Relaxed surfaces of LaScO3 (Pnma)

Miller indices refer to the conventional cell with roughly a = 5.8 Å, b = 8.1 Å, c = 5.7 Å. A slab's termination, or an adsorbate's site, needn't be the most stable one. Unless it was free, the lattice is the bulk crystal's, which may come from another functional.

A (121) slab (12 La, 36 O and 12 Sc atoms), relaxed in r2SCAN:
60
Lattice="8.1136 0 0 -0.1664 11.4616 0 0 0 23.8587" pbc="T T F"
O 3.959 1.896 8.122
O 7.957 3.715 8.206
O 4.075 7.69 8.186
O 7.898 9.5 8.159
O 2.049 5.494 8.676
La 5.992 2.876 9.034
La 2.064 2.994 8.951
Sc 4.124 0.159 9.122
Sc 0.067 5.518 9.119
Sc 3.989 5.915 9.129
La 2.098 8.586 9.127
O 2.021 10.972 9.145
Sc -0.071 11.228 9.084
O 6.237 0.469 9.186
La 6.142 8.42 9.178
O 6.098 5.807 9.338
O 3.919 4.002 10.15
O 0.24 7.43 10.125
O 4.43 9.772 10.19
O 0.647 1.599 10.275
O 3.582 6.927 10.784
O 7.772 10.324 10.844
O 3.881 1.063 10.888
O 0.26 4.625 10.888
O 6.166 2.696 11.446
La 1.941 0.056 11.848
La 6.111 0.108 11.755
Sc 0.083 2.85 11.929
Sc 4.14 2.85 11.929
O 6.096 8.041 11.947
Sc 0 8.581 11.929
Sc 4.057 8.581 11.929
O 2.018 9.121 11.912
La 6.339 5.644 12.011
La 2.169 5.592 12.104
O 2.114 3.004 12.412
O 8.02 1.075 12.97
O 4.399 4.637 12.971
O 0.342 6.837 13.015
O 4.531 10.235 13.075
O 7.633 4.1 13.584
O 4.361 1.697 13.709
O 3.683 7.389 13.669
O 7.874 9.731 13.734
O 2.016 11.355 14.521
Sc 0.1 0.181 14.74
O 2.043 5.231 14.673
Sc 4.156 5.54 14.737
O 6.093 6.19 14.714
La 6.016 8.575 14.732
La 1.972 8.741 14.68
Sc 4.125 11.246 14.729
La 2.288 2.824 14.825
Sc 0.071 5.934 14.775
La 6.216 2.706 14.908
O 6.231 0.205 15.183
O 0.323 1.985 15.652
O 4.321 3.804 15.737
O 0.216 7.661 15.7
O 4.039 9.471 15.673

A (121) slab with F added as an adsorbate (1 F, 12 La, 36 O and 12 Sc atoms, net moment 1 μB), relaxed in r2SCAN with the first 36 atoms held:
61
Lattice="8.1136 0 0 -0.1664 11.4616 0 0 0 23.8587" pbc="T T F"
O 3.959 1.896 6.872
O 4.075 7.69 6.936
O 7.898 9.5 6.909
O 7.957 3.715 6.956
O 2.049 5.494 7.426
La 2.064 2.994 7.701
La 5.992 2.876 7.784
Sc -0.071 11.228 7.834
Sc 4.124 0.159 7.872
O 6.237 0.469 7.936
Sc 0.067 5.518 7.869
Sc 3.989 5.915 7.879
La 6.142 8.42 7.928
La 2.098 8.586 7.877
O 2.021 10.972 7.895
O 6.098 5.807 8.088
O 3.919 4.002 8.9
O 0.24 7.43 8.875
O 4.43 9.772 8.94
O 0.647 1.599 9.025
O 3.582 6.927 9.534
O 3.881 1.063 9.638
O 0.26 4.625 9.638
O 7.772 10.324 9.594
O 6.166 2.696 10.196
La 6.111 0.108 10.505
La 1.941 0.056 10.598
Sc 0.083 2.85 10.679
Sc 4.14 2.85 10.679
O 6.096 8.041 10.697
Sc 0 8.581 10.679
Sc 4.057 8.581 10.679
O 2.018 9.121 10.662
La 6.339 5.644 10.761
La 2.169 5.592 10.854
O 2.114 3.004 11.162
O 7.994 1.065 11.698
O 4.375 4.674 11.693
O 0.372 6.864 11.783
O 4.533 10.168 11.947
O 4.461 1.688 12.398
O 7.585 4.129 12.352
O 3.641 7.429 12.421
O 7.902 9.721 12.435
O 2.007 11.279 13.129
La 1.899 8.742 13.342
O 6.105 6.274 13.382
La 6.133 8.617 13.434
Sc 0.14 0.21 13.468
O 2.044 5.24 13.457
Sc 4.17 5.607 13.453
Sc 0.074 5.904 13.507
Sc 4.121 11.412 13.559
La 6.218 2.686 13.743
La 2.409 2.808 13.702
O 6.296 0.074 13.913
O 0.352 1.989 14.381
O 0.173 7.7 14.411
O 4.436 3.946 14.471
O 4.006 9.445 14.474
F 3.78 1.246 15.037

A (121) slab (12 La, 36 O and 12 Sc atoms), relaxed in HSE06+D4 with the first 36 atoms held:
60
Lattice="8.1136 0 0 -0.1664 11.4616 0 0 0 23.8587" pbc="T T F"
O 3.959 1.896 6.872
O 4.075 7.69 6.936
O 7.898 9.5 6.909
O 7.957 3.715 6.956
O 2.049 5.494 7.426
La 2.064 2.994 7.701
La 5.992 2.876 7.784
Sc -0.071 11.228 7.834
Sc 4.124 0.159 7.872
O 6.237 0.469 7.936
Sc 0.067 5.518 7.869
Sc 3.989 5.915 7.879
La 6.142 8.42 7.928
La 2.098 8.586 7.877
O 2.021 10.972 7.895
O 6.098 5.807 8.088
O 3.919 4.002 8.9
O 0.24 7.43 8.875
O 4.43 9.772 8.94
O 0.647 1.599 9.025
O 3.582 6.927 9.534
O 3.881 1.063 9.638
O 0.26 4.625 9.638
O 7.772 10.324 9.594
O 6.166 2.696 10.196
La 6.111 0.108 10.505
La 1.941 0.056 10.598
Sc 0.083 2.85 10.679
Sc 4.14 2.85 10.679
O 6.096 8.041 10.697
Sc 0 8.581 10.679
Sc 4.057 8.581 10.679
O 2.018 9.121 10.662
La 6.339 5.644 10.761
La 2.169 5.592 10.854
O 2.114 3.004 11.162
O 8.026 1.063 11.685
O 4.397 4.648 11.692
O 0.345 6.83 11.736
O 4.555 10.231 11.805
O 7.611 4.101 12.323
O 3.678 7.396 12.412
O 4.349 1.71 12.455
O 7.869 9.721 12.48
O 2.02 11.334 13.21
Sc 0.105 0.185 13.448
O 2.047 5.22 13.38
Sc 4.165 5.546 13.448
O 6.094 6.211 13.418
La 6.009 8.574 13.433
La 1.975 8.749 13.401
Sc 4.13 11.247 13.441
La 2.304 2.84 13.545
Sc 0.076 5.939 13.488
La 6.218 2.699 13.629
O 6.234 0.232 13.872
O 0.342 1.978 14.35
O 4.339 3.82 14.447
O 0.247 7.644 14.416
O 4.045 9.488 14.382

A (121) slab with F added as an adsorbate (1 F, 12 La, 36 O and 12 Sc atoms, net moment 1 μB), relaxed in HSE06+D4 with the first 36 atoms held:
61
Lattice="8.1136 0 0 -0.1664 11.4616 0 0 0 23.8587" pbc="T T F"
O 3.959 1.896 6.872
O 4.075 7.69 6.936
O 7.898 9.5 6.909
O 7.957 3.715 6.956
O 2.049 5.494 7.426
La 2.064 2.994 7.701
La 5.992 2.876 7.784
Sc -0.071 11.228 7.834
Sc 4.124 0.159 7.872
O 6.237 0.469 7.936
Sc 0.067 5.518 7.869
Sc 3.989 5.915 7.879
La 6.142 8.42 7.928
La 2.098 8.586 7.877
O 2.021 10.972 7.895
O 6.098 5.807 8.088
O 3.919 4.002 8.9
O 0.24 7.43 8.875
O 4.43 9.772 8.94
O 0.647 1.599 9.025
O 3.582 6.927 9.534
O 3.881 1.063 9.638
O 0.26 4.625 9.638
O 7.772 10.324 9.594
O 6.166 2.696 10.196
La 6.111 0.108 10.505
La 1.941 0.056 10.598
Sc 0.083 2.85 10.679
Sc 4.14 2.85 10.679
O 6.096 8.041 10.697
Sc 0 8.581 10.679
Sc 4.057 8.581 10.679
O 2.018 9.121 10.662
La 6.339 5.644 10.761
La 2.169 5.592 10.854
O 2.114 3.004 11.162
O 8.007 1.056 11.663
O 4.372 4.687 11.662
O 0.379 6.864 11.76
O 4.551 10.168 11.935
O 7.575 4.135 12.336
O 4.441 1.699 12.384
O 3.638 7.442 12.427
O 7.895 9.715 12.428
O 2.004 11.254 13.091
O 6.108 6.275 13.33
La 1.881 8.75 13.299
Sc 0.136 0.222 13.433
O 2.045 5.237 13.416
Sc 4.172 5.608 13.416
La 6.145 8.593 13.385
Sc 0.078 5.907 13.472
Sc 4.124 11.426 13.511
La 6.22 2.69 13.703
La 2.413 2.822 13.669
O 6.289 0.141 13.852
O 0.361 1.996 14.325
O 4.444 3.95 14.426
O 0.169 7.689 14.37
O 4.024 9.447 14.457
F 3.748 1.228 14.999
